Relaxed crystal structures

VOs2Be (Fm-3m), relaxed in r2SCAN:
{"group": "Fm-3m", "cell": {"a": 5.833}, "sites": [["V", "4a", 0, 0, 0], ["Os", "8c", 0.25, 0.25, 0.25], ["Be", "4b", 0.5, 0.5, 0.5]]}

Fe2VAl (Fm-3m), relaxed in r2SCAN:
{"group": "Fm-3m", "cell": {"a": 5.657}, "sites": [["V", "4a", 0, 0, 0], ["Fe", "8c", 0.25, 0.25, 0.25], ["Al", "4b", 0.5, 0.5, 0.5]]}

Mn2VSi (Fm-3m), relaxed in r2SCAN:
{"group": "Fm-3m", "cell": {"a": 5.63}, "sites": [["V", "4a", 0, 0, 0], ["Mn", "8c", 0.25, 0.25, 0.25], ["Si", "4b", 0.5, 0.5, 0.5]]}

VCoBe2 (I4/mmm), relaxed in r2SCAN:
{"group": "I4/mmm", "cell": {"a": 3.926, "c": 5.079}, "sites": [["V", "2a", 0, 0, 0], ["Co", "2b", 0, 0, 0.5], ["Be", "4d", 0, 0.5, 0.25]]}

VCoBe2 (I4/mmm), no spin, relaxed in r2SCAN:
{"group": "I4/mmm", "cell": {"a": 3.855, "c": 5.14}, "sites": [["V", "2a", 0, 0, 0], ["Co", "2b", 0, 0, 0.5], ["Be", "4d", 0, 0.5, 0.25]]}

VCo2Be (Fm-3m), relaxed in r2SCAN:
{"group": "Fm-3m", "cell": {"a": 5.49}, "sites": [["V", "4a", 0, 0, 0], ["Co", "8c", 0.25, 0.25, 0.25], ["Be", "4b", 0.5, 0.5, 0.5]]}

VRuBe2 (Fm-3m), relaxed in r2SCAN:
{"group": "Fm-3m", "cell": {"a": 5.544}, "sites": [["V", "4a", 0, 0, 0], ["Be", "8c", 0.25, 0.25, 0.25], ["Ru", "4b", 0.5, 0.5, 0.5]]}

VRuBe2 (I4/mmm), no spin, relaxed in r2SCAN:
{"group": "I4/mmm", "cell": {"a": 3.857, "c": 5.732}, "sites": [["V", "2a", 0, 0, 0], ["Ru", "2b", 0, 0, 0.5], ["Be", "4d", 0, 0.5, 0.25]]}
